Relaxed structures: Pnma SrTa2O6(101) on P63mc ZnS(10-10) [4H polytype]

1 cell of SrTa2O6(101) on 2 of ZnS(10-10), with [010] along [1-210]; the film is strained by +0.6% and −0.4% in the plane and +0.0% along its normal. The learned potential PET-MAD placed the film on the substrate, for up to three pairs of terminations. DFT then relaxed up to 6 Å on each side of the interface, with the rest of the substrate held and the rest of the film rigid, and the same atoms of each slab alone.

The interface (96 O, 48 S, 16 Sr, 32 Ta and 48 Zn atoms), relaxed in r2SCAN+rVV10:
240
Lattice="7.5918 0 0 0 12.425 0 0 0 53.76" pbc="T T F"
S 3.791 0.62 7.273
S 7.587 0.62 7.273
Zn -0.001 2.664 7.953
Zn 3.795 2.664 7.953
Zn 1.893 12.233 8.333
Zn 5.689 12.233 8.333
S 1.896 9.954 8.404
S 5.692 9.954 8.404
S 1.896 3.836 8.499
S 5.692 3.836 8.499
Zn 1.893 6.008 9.078
Zn 5.689 6.008 9.078
Zn 3.795 9.543 9.547
Zn 7.59 9.543 9.547
S 3.792 7.029 9.656
S 7.588 7.029 9.656
S 1.897 0.694 10.65
S 5.693 0.694 10.65
Zn 1.897 2.979 10.783
Zn 5.693 2.979 10.783
S 3.795 3.869 11.793
S 7.591 3.869 11.793
S 0 10.081 11.827
S 3.795 10.081 11.827
Zn 3.795 12.41 11.802
Zn 7.591 12.41 11.802
Zn 0 6.196 11.865
Zn 3.796 6.196 11.865
S 1.898 6.989 12.907
S 5.694 6.989 12.907
Zn 1.898 9.319 12.907
Zn 5.694 9.319 12.907
S 0 0.776 14.003
S 3.796 0.776 14.003
Zn 0 3.107 14.003
Zn 3.796 3.107 14.003
S 1.898 3.886 15.098
S 5.694 3.886 15.098
Zn 1.898 6.209 15.098
Zn 5.694 6.209 15.098
S 1.898 10.098 15.098
S 5.694 10.098 15.098
Zn 1.898 12.422 15.098
Zn 5.694 12.422 15.098
S 0 6.989 16.194
S 3.796 6.989 16.194
Zn 0 9.319 16.194
Zn 3.796 9.319 16.194
S 1.898 0.776 17.29
S 5.694 0.776 17.29
Zn 1.898 3.107 17.29
Zn 5.694 3.107 17.29
S 0 3.886 18.386
S 3.796 3.886 18.386
Zn 0 6.209 18.386
Zn 3.796 6.209 18.386
S 0 10.098 18.386
S 3.796 10.098 18.386
Zn 0 12.422 18.386
Zn 3.796 12.422 18.386
S 1.898 6.989 19.482
S 5.694 6.989 19.482
Zn 1.898 9.319 19.482
Zn 5.694 9.319 19.482
S 0 0.776 20.577
S 3.796 0.776 20.577
Zn 0 3.107 20.577
Zn 3.796 3.107 20.577
S 1.919 3.885 21.625
Zn 5.757 6.156 21.632
Zn 1.893 0.031 21.728
S 5.678 3.849 21.655
Zn 2.018 6.192 21.65
S 1.988 10.113 21.711
S 5.736 10.156 21.656
Zn 5.674 0.07 21.752
S 0.085 7.047 22.613
Zn 0.026 9.353 22.676
S 3.911 6.981 22.752
Zn 3.926 9.316 22.787
Zn 1.938 3.125 23.823
S 1.691 0.768 23.949
Zn 5.524 3.05 23.877
S 5.415 0.713 24.006
S 7.518 3.903 24.632
Zn 0.111 6.186 24.716
Zn 4.064 5.973 24.874
S 0.015 10.049 24.955
Zn 7.345 0.096 25.082
S 3.738 3.743 25.105
S 3.92 10.097 25.053
Zn 2.004 8.933 25.227
Zn 3.45 0.005 25.265
S 2.162 6.815 25.852
S 5.921 6.943 25.963
Zn 5.726 9.245 26.269
O 2.61 0.02 27.042
O 6.939 0.088 26.991
Sr 0.934 4.199 27.215
Sr 0.912 10.686 27.694
O 0.703 7.674 28.069
O 2.467 2.707 28.211
O 6.864 2.73 28.183
O 6.232 9.357 28.262
O 2.865 9.305 28.433
Ta 6.477 7.197 28.528
O 4.683 0.931 28.573
Ta 6.592 0.923 28.639
O 4.513 7.094 28.627
Ta 2.567 7.288 28.59
Ta 2.777 0.91 28.694
O 6.891 5.39 28.738
O 2.334 5.417 28.802
O 0.877 0.545 29.223
O 4.64 4.003 29.446
O 6.21 11.695 29.948
Ta 2.812 3.799 29.957
Ta 6.486 3.781 29.952
O 0.784 9.976 30.03
O 3.05 11.699 30.026
Ta 6.436 9.879 30.232
O 0.841 3.685 30.311
O 6.663 7.732 30.333
Ta 2.76 9.883 30.302
O 2.418 7.696 30.41
O 2.996 1.982 30.597
O 6.312 1.97 30.569
O 4.592 9.43 30.728
O 6.141 4.813 31.536
Sr 4.584 6.906 31.527
O 3.106 4.813 31.553
Sr 4.634 0.543 31.8
Sr 0.836 1.492 31.824
O 2.321 9.726 32.249
O 6.831 9.775 32.204
Sr 0.775 7.565 32.292
O 0.804 5.081 33.011
O 2.429 0.091 33.165
O 6.771 0.091 33.165
O 2.968 6.786 33.405
O 6.231 6.787 33.404
Ta 2.664 4.671 33.484
Ta 6.534 4.67 33.483
O 4.6 10.86 33.481
O 2.322 2.802 33.656
O 6.88 2.802 33.654
O 4.601 4.482 33.808
Ta 2.67 10.703 33.851
Ta 6.533 10.704 33.851
O 4.601 1.403 34.303
O 0.804 10.57 34.449
Ta 2.737 1.265 34.904
Ta 6.464 1.266 34.903
O 0.804 7.498 34.942
O 3.085 9.174 35.102
O 6.114 9.173 35.101
O 0.805 1.114 35.269
O 2.434 5.191 35.344
O 6.767 5.193 35.343
Ta 2.739 7.303 35.267
Ta 6.462 7.303 35.266
O 2.975 11.88 35.59
O 6.226 11.88 35.591
O 4.6 6.89 35.735
O 3.085 2.239 36.507
O 6.117 2.242 36.505
Sr 4.6 4.393 36.479
Sr 4.601 10.391 36.859
Sr 0.805 11.442 36.893
O 2.322 7.173 37.239
O 6.878 7.174 37.239
Sr 0.804 5.021 37.266
O 0.804 2.519 38.007
O 2.429 9.954 38.16
O 6.771 9.954 38.16
O 2.968 4.224 38.401
O 6.231 4.225 38.4
Ta 2.664 2.109 38.479
Ta 6.534 2.108 38.479
O 4.6 8.298 38.476
O 6.88 0.24 38.65
O 2.322 0.24 38.651
O 4.601 1.92 38.804
Ta 2.67 8.142 38.846
Ta 6.533 8.142 38.847
O 4.601 11.266 39.299
O 0.804 8.008 39.444
O 0.804 4.936 39.937
Ta 2.737 11.129 39.899
Ta 6.464 11.129 39.899
O 3.085 6.612 40.098
O 6.114 6.611 40.097
O 2.434 2.63 40.34
O 6.767 2.632 40.338
Ta 2.739 4.741 40.263
Ta 6.462 4.741 40.261
O 0.805 10.977 40.265
O 2.975 9.318 40.586
O 6.226 9.319 40.586
O 4.6 4.329 40.731
Sr 4.6 1.86 41.435
O 3.047 12.156 41.491
O 6.154 12.157 41.491
Sr 4.6 7.836 41.894
Sr 0.804 8.785 41.956
Sr 0.805 2.554 42.188
O 2.373 4.565 42.214
O 6.827 4.565 42.213
O 0.804 0.069 43.069
O 2.46 7.268 43.058
O 6.739 7.268 43.059
O 2.947 1.838 43.389
O 6.255 1.838 43.388
Ta 2.65 11.917 43.44
Ta 6.551 11.916 43.44
O 2.398 10.109 43.555
O 6.802 10.109 43.554
O 4.6 5.521 43.691
O 4.601 11.909 43.696
Ta 2.627 5.585 43.848
Ta 6.581 5.584 43.849
O 0.805 5.225 44.327
O 4.599 8.682 44.283
O 0.804 8.525 44.931
Ta 2.733 8.568 45.006
Ta 6.467 8.568 45.004
Ta 2.76 2.097 45.186
Ta 6.443 2.098 45.184
O 2.563 0.086 45.303
O 6.636 0.087 45.303
O 3.012 3.966 45.284
O 6.187 3.967 45.284
O 0.804 2.228 45.426
O 2.931 6.726 45.573
O 6.269 6.726 45.572
O 4.6 1.796 45.987
Sr 4.599 11.374 46.283
Sr 4.599 5.351 46.494
O 3.042 9.564 46.46
O 6.154 9.562 46.457

The strained slab of Pnma SrTa2O6(101) alone (96 O, 16 Sr and 32 Ta atoms), relaxed in r2SCAN+rVV10:
144
Lattice="7.5918 0 0 0 12.425 0 0 0 33.6" pbc="T T F"
Sr 0.804 4.092 7.191
O 2.363 12.287 7.22
O 6.837 12.286 7.22
Sr 0.804 10.469 7.378
O 0.804 7.617 7.672
O 2.46 2.697 8.101
O 6.74 2.697 8.101
O 4.6 7.2 8.212
O 2.389 5.464 8.428
O 6.812 5.464 8.428
O 2.839 9.34 8.365
O 6.362 9.34 8.365
Ta 2.648 7.337 8.481
Ta 6.553 7.336 8.481
Ta 2.669 0.859 8.675
O 4.6 0.909 8.728
Ta 6.532 0.858 8.675
O 4.601 4.179 9.317
O 0.804 0.726 9.4
Ta 2.783 3.846 9.825
Ta 6.419 3.846 9.825
O 0.804 3.9 9.989
O 0.804 9.969 9.965
O 3.012 11.743 10.123
O 6.189 11.743 10.123
Ta 2.753 9.936 10.234
Ta 6.447 9.935 10.234
O 2.467 7.604 10.277
O 6.733 7.604 10.277
O 2.938 2.151 10.607
O 6.263 2.151 10.608
O 4.6 9.375 10.607
O 3.046 4.859 11.455
O 6.155 4.859 11.454
Sr 4.6 6.895 11.505
Sr 4.6 0.657 11.738
Sr 0.805 1.561 11.787
Sr 0.804 7.545 12.227
O 2.349 9.69 12.178
O 6.851 9.691 12.178
O 0.804 5.089 12.937
O 2.429 0.099 13.091
O 6.771 0.099 13.09
O 2.968 6.794 13.331
O 6.231 6.795 13.33
Ta 2.665 4.679 13.409
Ta 6.534 4.678 13.409
O 4.6 10.868 13.406
O 2.322 2.81 13.581
O 6.88 2.81 13.58
O 4.601 4.49 13.734
Ta 2.67 10.711 13.777
Ta 6.533 10.712 13.777
O 4.601 1.411 14.229
O 0.804 10.578 14.374
Ta 2.738 1.273 14.829
Ta 6.464 1.274 14.829
O 0.804 7.506 14.867
O 3.085 9.182 15.028
O 6.114 9.181 15.027
O 0.805 1.122 15.195
Ta 2.739 7.311 15.193
Ta 6.462 7.311 15.191
O 2.434 5.199 15.27
O 6.767 5.202 15.268
O 2.975 11.888 15.516
O 6.227 11.889 15.517
O 4.6 6.898 15.661
O 3.085 2.247 16.433
O 6.117 2.25 16.431
Sr 4.6 4.401 16.405
Sr 4.601 10.399 16.784
Sr 0.805 11.45 16.819
Sr 0.804 5.029 17.192
O 2.322 7.181 17.165
O 6.879 7.182 17.165
O 0.804 2.527 17.932
O 2.429 9.962 18.086
O 6.771 9.963 18.086
O 2.968 4.232 18.327
O 6.231 4.233 18.326
Ta 2.665 2.117 18.405
Ta 6.534 2.116 18.404
O 4.6 8.306 18.402
O 2.322 0.248 18.577
O 6.88 0.249 18.576
O 4.601 1.928 18.729
Ta 2.67 8.15 18.772
Ta 6.533 8.15 18.773
O 4.601 11.274 19.225
O 0.804 8.016 19.37
Ta 2.738 11.137 19.825
Ta 6.464 11.137 19.825
O 0.804 4.944 19.863
O 3.085 6.62 20.023
O 6.114 6.62 20.022
Ta 2.739 4.749 20.189
Ta 6.462 4.749 20.187
O 0.805 10.985 20.191
O 2.434 2.638 20.266
O 6.767 2.64 20.264
O 2.975 9.326 20.511
O 6.227 9.327 20.512
O 4.6 4.337 20.657
Sr 4.601 1.868 21.361
O 3.047 12.165 21.417
O 6.154 12.165 21.417
Sr 4.6 7.844 21.819
Sr 0.804 8.793 21.882
Sr 0.805 2.562 22.114
O 2.373 4.573 22.14
O 6.827 4.573 22.139
O 0.804 0.077 22.995
O 2.46 7.276 22.984
O 6.739 7.276 22.984
O 2.947 1.846 23.315
O 6.255 1.846 23.314
Ta 2.65 11.925 23.366
Ta 6.551 11.925 23.366
O 2.398 10.117 23.481
O 6.802 10.117 23.48
O 4.6 5.529 23.616
O 4.601 11.918 23.622
Ta 2.627 5.593 23.774
Ta 6.581 5.592 23.775
O 4.599 8.69 24.209
O 0.805 5.233 24.253
O 0.804 8.533 24.857
Ta 2.733 8.576 24.931
Ta 6.467 8.576 24.93
Ta 2.76 2.105 25.112
Ta 6.443 2.106 25.11
O 2.563 0.094 25.229
O 6.636 0.095 25.229
O 3.012 3.974 25.21
O 6.187 3.975 25.209
O 0.805 2.236 25.352
O 2.931 6.734 25.499
O 6.269 6.734 25.498
O 4.6 1.804 25.913
Sr 4.599 11.382 26.209
Sr 4.6 5.359 26.419
O 3.042 9.572 26.386
O 6.154 9.57 26.383

The interface (96 O, 48 S, 16 Sr, 32 Ta and 48 Zn atoms), relaxed in r2SCAN+rVV10:
240
Lattice="7.5918 0 0 0 12.425 0 0 0 53.76" pbc="T T F"
S 3.791 0.62 7.178
S 7.587 0.62 7.178
Zn -0.001 2.664 7.858
Zn 3.795 2.664 7.858
Zn 1.893 12.233 8.239
Zn 5.689 12.233 8.239
S 1.896 9.954 8.31
S 5.692 9.954 8.31
S 1.896 3.836 8.404
S 5.692 3.836 8.404
Zn 1.893 6.008 8.983
Zn 5.689 6.008 8.983
Zn 3.795 9.543 9.453
Zn 7.59 9.543 9.453
S 3.792 7.029 9.561
S 7.588 7.029 9.561
S 1.897 0.694 10.556
S 5.693 0.694 10.556
Zn 1.897 2.979 10.689
Zn 5.693 2.979 10.689
S 3.795 3.869 11.699
S 7.591 3.869 11.699
S 0 10.081 11.732
S 3.795 10.081 11.732
Zn 3.795 12.41 11.708
Zn 7.591 12.41 11.708
Zn 0 6.196 11.771
Zn 3.796 6.196 11.771
S 1.898 6.989 12.812
S 5.694 6.989 12.812
Zn 1.898 9.319 12.812
Zn 5.694 9.319 12.812
S 0 0.776 13.908
S 3.796 0.776 13.908
Zn 0 3.107 13.908
Zn 3.796 3.107 13.908
S 1.898 3.886 15.004
S 5.694 3.886 15.004
Zn 1.898 6.209 15.004
Zn 5.694 6.209 15.004
S 1.898 10.098 15.004
S 5.694 10.098 15.004
Zn 1.898 12.422 15.004
Zn 5.694 12.422 15.004
S 0 6.989 16.1
S 3.796 6.989 16.1
Zn 0 9.319 16.1
Zn 3.796 9.319 16.1
S 1.898 0.776 17.195
S 5.694 0.776 17.195
Zn 1.898 3.107 17.195
Zn 5.694 3.107 17.195
S 0 3.886 18.291
S 3.796 3.886 18.291
Zn 0 6.209 18.291
Zn 3.796 6.209 18.291
S 0 10.098 18.291
S 3.796 10.098 18.291
Zn 0 12.422 18.291
Zn 3.796 12.422 18.291
S 1.898 6.989 19.387
S 5.694 6.989 19.387
Zn 1.898 9.319 19.387
Zn 5.694 9.319 19.387
S 0 0.776 20.483
S 3.796 0.776 20.483
Zn 0 3.107 20.483
Zn 3.796 3.107 20.483
S 5.691 3.882 21.513
Zn 5.668 6.201 21.546
Zn 1.9 0.038 21.639
Zn 5.695 0.029 21.641
S 1.899 3.865 21.574
Zn 1.881 6.183 21.556
S 1.892 10.127 21.584
S 5.687 10.124 21.598
S 3.781 7.01 22.594
S 7.562 7.026 22.569
Zn 3.786 9.341 22.653
Zn 7.589 9.356 22.662
Zn 5.688 3.044 23.658
Zn 1.914 3.072 23.791
S 1.923 0.719 23.883
S 5.73 0.683 23.931
Zn 7.531 6.002 24.643
Zn 3.76 5.985 24.688
S 3.844 3.711 24.827
S 7.554 3.725 24.776
S 3.743 10.107 24.94
S 0.058 10.104 24.953
Zn 0.043 0.237 25.186
Zn 3.823 0.288 25.166
Zn 1.907 8.719 25.221
Zn 5.696 9.038 25.43
S 1.829 6.612 25.746
S 5.636 6.849 25.825
O 0.389 0.5 27.061
O 3.617 0.518 27.061
Sr 5.786 4.031 27.094
Sr 2.026 11.018 27.559
O 2.061 8.346 28.044
O 0.343 3.306 28.174
O 3.679 3.307 28.186
O 5.809 1.631 28.393
O 4.146 9.925 28.487
O 7.536 9.915 28.494
Ta 0.146 1.488 28.666
Ta 3.883 1.489 28.674
O 5.856 7.76 28.738
Ta 0.237 7.882 28.701
Ta 3.89 7.883 28.689
O 0.452 6.031 28.796
O 3.622 6.036 28.784
O 2.014 1.191 29.242
O 5.818 4.583 29.437
Ta 0.122 4.401 29.934
Ta 3.911 4.407 29.941
O 4.313 12.363 30.038
O 7.328 12.358 30.036
O 2.037 10.685 30.053
Ta 0.071 10.555 30.311
Ta 3.998 10.553 30.306
O 2.021 4.278 30.383
O 0.429 8.284 30.475
O 3.669 8.286 30.464
O 4.15 2.577 30.565
O 7.486 2.572 30.56
O 5.833 10.046 30.782
O 4.307 5.375 31.561
O 7.338 5.368 31.562
Sr 5.835 7.486 31.572
Sr 2.025 2.086 31.847
Sr 5.822 1.223 31.853
O 0.508 10.345 32.266
O 3.563 10.342 32.266
Sr 2.039 8.192 32.383
O 2.032 5.674 33.04
O 0.407 0.685 33.194
O 3.656 0.684 33.194
O 4.196 7.38 33.435
O 7.459 7.381 33.434
Ta 0.17 5.263 33.512
Ta 3.892 5.264 33.513
O 5.828 11.453 33.51
O 0.516 3.396 33.684
O 3.55 3.395 33.685
O 5.829 5.075 33.837
Ta 0.169 11.297 33.881
Ta 3.897 11.297 33.88
O 5.829 1.996 34.332
O 2.032 11.163 34.478
Ta 0.1 1.859 34.933
Ta 3.965 1.859 34.933
O 2.032 8.091 34.971
O 4.312 9.767 35.131
O 7.342 9.767 35.13
O 2.033 1.707 35.298
Ta 0.098 7.896 35.295
Ta 3.967 7.896 35.296
O 0.403 5.787 35.372
O 3.662 5.785 35.374
O 4.203 0.048 35.619
O 7.454 0.049 35.62
O 5.828 7.484 35.765
O 4.313 2.832 36.536
O 7.345 2.835 36.534
Sr 5.828 4.986 36.508
Sr 5.829 10.984 36.888
Sr 2.033 12.036 36.922
Sr 2.031 5.614 37.295
O 0.514 7.767 37.269
O 3.55 7.766 37.269
O 2.032 3.112 38.036
O 0.407 10.548 38.189
O 3.656 10.548 38.19
O 4.196 4.818 38.43
O 7.459 4.819 38.429
Ta 0.17 2.701 38.508
Ta 3.892 2.703 38.509
O 5.828 8.891 38.505
O 0.516 0.834 38.679
O 3.55 0.833 38.681
O 5.829 2.514 38.833
Ta 0.169 8.736 38.876
Ta 3.897 8.735 38.876
O 5.829 11.86 39.328
O 2.032 8.601 39.473
Ta 0.1 11.722 39.928
Ta 3.965 11.722 39.928
O 2.032 5.529 39.967
O 4.312 7.205 40.127
O 7.342 7.205 40.126
Ta 0.098 5.335 40.291
Ta 3.967 5.335 40.292
O 2.033 11.571 40.294
O 0.403 3.225 40.367
O 3.662 3.223 40.369
O 4.203 9.912 40.615
O 7.454 9.912 40.616
O 5.828 4.922 40.76
O 4.28 0.302 41.529
O 7.376 0.302 41.529
Sr 5.828 2.443 41.469
Sr 5.828 8.417 41.898
Sr 2.032 9.358 41.937
Sr 2.032 3.133 42.212
O 0.502 5.179 42.244
O 3.562 5.179 42.246
O 2.032 0.651 43.086
O 0.379 7.911 43.107
O 3.683 7.91 43.107
O 4.168 2.375 43.404
O 7.489 2.375 43.403
Ta 0.196 0.078 43.489
Ta 3.869 0.079 43.489
O 5.829 6.221 43.487
O 0.53 10.689 43.626
O 3.535 10.689 43.625
O 5.828 12.422 43.74
Ta 0.144 6.189 43.868
Ta 3.931 6.189 43.868
O 5.828 9.302 44.268
O 2.031 5.964 44.428
Ta 0.066 9.187 45.001
Ta 3.998 9.188 44.999
O 4.201 4.561 45.132
O 7.45 4.561 45.13
Ta 0.068 2.718 45.198
Ta 3.997 2.717 45.2
O 2.032 8.992 45.224
O 0.283 0.672 45.327
O 3.778 0.671 45.328
O 2.031 2.834 45.503
O 4.144 7.337 45.592
O 7.513 7.337 45.594
O 5.826 2.384 45.959
Sr 5.826 12.023 46.329
O 4.293 10.17 46.469
O 7.358 10.166 46.471
Sr 2.033 6.953 46.58

The strained slab of Pnma SrTa2O6(101) alone (96 O, 16 Sr and 32 Ta atoms), relaxed in r2SCAN+rVV10:
144
Lattice="7.5918 0 0 0 12.425 0 0 0 33.6" pbc="T T F"
Sr 5.823 3.681 7.125
O 0.501 0.437 7.241
O 3.552 0.438 7.24
Sr 2.027 11.001 7.371
O 2.027 8.211 7.725
O 0.34 3.272 8.11
O 3.714 3.272 8.11
O 5.822 7.769 8.171
O 4.074 9.929 8.371
O 7.571 9.929 8.371
O 5.823 1.618 8.463
Ta 0.194 7.893 8.498
Ta 3.859 7.893 8.498
O 0.401 6.047 8.584
O 3.652 6.047 8.585
Ta 0.194 1.421 8.71
Ta 3.859 1.421 8.71
O 5.823 4.631 9.271
O 2.027 1.3 9.438
Ta 0.127 4.422 9.838
Ta 3.93 4.422 9.838
O 2.027 10.637 9.954
O 4.323 12.339 10.08
O 7.322 12.339 10.08
O 2.027 4.379 10.224
Ta 0.07 10.524 10.216
Ta 3.984 10.524 10.216
O 0.363 8.241 10.294
O 3.69 8.24 10.294
O 4.174 2.69 10.588
O 7.473 2.69 10.588
O 5.823 9.973 10.624
O 4.304 5.424 11.455
O 7.342 5.425 11.454
Sr 5.823 7.487 11.506
Sr 5.823 1.253 11.781
Sr 2.027 2.169 11.814
Sr 2.027 8.157 12.235
O 0.487 10.303 12.173
O 3.566 10.303 12.173
O 2.027 5.68 12.938
O 0.402 0.691 13.092
O 3.651 0.691 13.092
O 4.191 7.386 13.333
O 7.454 7.387 13.332
Ta 0.165 5.269 13.41
Ta 3.887 5.271 13.411
O 5.823 11.459 13.408
O 0.511 3.402 13.582
O 3.545 3.401 13.583
O 5.824 5.082 13.736
Ta 0.164 11.303 13.779
Ta 3.893 11.303 13.778
O 5.824 2.002 14.231
O 2.027 11.169 14.376
Ta 0.095 1.865 14.831
Ta 3.96 1.865 14.831
O 2.027 8.097 14.869
O 4.307 9.773 15.03
O 7.337 9.773 15.028
O 2.028 1.713 15.197
Ta 0.093 7.902 15.193
Ta 3.962 7.903 15.195
O 0.398 5.793 15.27
O 3.657 5.791 15.272
O 4.198 0.054 15.518
O 7.449 0.055 15.518
O 5.823 7.49 15.663
O 4.308 2.838 16.434
O 7.34 2.841 16.433
Sr 5.823 4.992 16.407
Sr 5.824 10.99 16.786
Sr 2.027 12.042 16.821
Sr 2.026 5.621 17.194
O 0.509 7.773 17.167
O 3.545 7.772 17.167
O 2.027 3.118 17.934
O 0.402 10.554 18.088
O 3.651 10.554 18.088
O 4.191 4.824 18.328
O 7.454 4.825 18.328
Ta 0.165 2.708 18.406
Ta 3.887 2.709 18.407
O 5.823 8.898 18.404
O 0.511 0.84 18.577
O 3.545 0.839 18.579
O 5.824 2.52 18.731
Ta 0.164 8.742 18.774
Ta 3.893 8.741 18.774
O 5.824 11.866 19.226
O 2.027 8.607 19.372
Ta 0.095 11.728 19.826
Ta 3.96 11.728 19.826
O 2.027 5.535 19.865
O 4.307 7.211 20.025
O 7.337 7.211 20.024
Ta 0.093 5.341 20.189
Ta 3.962 5.341 20.19
O 2.028 11.577 20.192
O 0.398 3.231 20.265
O 3.657 3.229 20.267
O 4.198 9.918 20.513
O 7.449 9.918 20.514
O 5.823 4.928 20.658
O 4.276 0.308 21.428
O 7.371 0.308 21.427
Sr 5.823 2.45 21.367
Sr 5.823 8.423 21.796
Sr 2.027 9.364 21.835
Sr 2.027 3.139 22.11
O 0.497 5.185 22.143
O 3.557 5.185 22.144
O 2.027 0.657 22.984
O 0.374 7.917 23.005
O 3.679 7.916 23.006
O 4.163 2.381 23.302
O 7.484 2.381 23.301
Ta 0.191 0.084 23.387
Ta 3.864 0.085 23.387
O 5.824 6.227 23.385
O 0.525 10.695 23.524
O 3.53 10.695 23.523
O 5.823 0.003 23.638
Ta 0.139 6.196 23.766
Ta 3.926 6.195 23.766
O 5.823 9.308 24.166
O 2.026 5.971 24.326
Ta 0.061 9.193 24.899
Ta 3.993 9.194 24.897
O 4.196 4.567 25.03
O 7.445 4.567 25.029
Ta 0.063 2.724 25.096
Ta 3.992 2.723 25.098
O 2.027 8.998 25.122
O 0.278 0.678 25.225
O 3.773 0.677 25.226
O 2.026 2.84 25.401
O 4.139 7.343 25.49
O 7.508 7.343 25.492
O 5.821 2.39 25.857
Sr 5.821 12.029 26.227
O 4.288 10.176 26.367
O 7.353 10.172 26.369
Sr 2.028 6.959 26.478
